Relaxed surfaces of TiNb4C4 (C2/m)

Miller indices refer to the conventional cell with roughly a = 10.4 Å, b = 3.1 Å, c = 7.7 Å, beta = 119.5°. A slab's termination, or an adsorbate's site, needn't be the most stable one. Unless it was free, the lattice is the bulk crystal's, which may come from another functional.

A (31-2) slab with N added as an adsorbate (C16NNb16Ti4), relaxed in RPBE with the first 18 atoms held:
37
Lattice="7.0137 0 0 -0.0408 7.0595 0 0 0 21.6223" pbc="T T F"
C 2.097 0.709 6.143
C 3.502 3.509 6.129
C 0.665 4.9 6.123
C 4.883 6.355 6.129
Nb 4.109 1.348 6.341
Nb 1.476 2.875 6.337
Nb 5.515 4.323 6.328
Ti 2.787 5.613 6.325
Nb 0.047 6.915 6.32
C 4.193 1.361 8.443
C 1.411 2.79 8.45
C 2.771 5.634 8.436
Nb 4.857 6.342 8.384
C -0.013 7.056 8.421
Ti 2.116 0.675 8.495
Nb 6.342 2.047 8.523
Nb 3.467 3.493 8.488
Nb 0.728 4.96 8.468
Nb 4.192 1.437 10.644
Ti 1.384 2.818 10.634
Nb -0.01 7.036 10.639
C 2.093 0.689 10.683
C 6.331 2.13 10.674
C 3.484 3.488 10.712
Nb 5.627 4.226 10.713
C 0.7 4.913 10.699
Nb 2.753 5.586 10.659
Nb 2.124 0.647 12.776
Nb 6.343 2.099 12.763
Nb 3.469 3.525 12.791
Ti 0.686 4.935 12.791
Nb 4.913 6.328 12.784
C 1.377 2.801 12.942
C 5.613 4.227 12.919
N 4.207 1.387 12.968
C 2.786 5.611 12.982
C -0.002 7.023 12.98
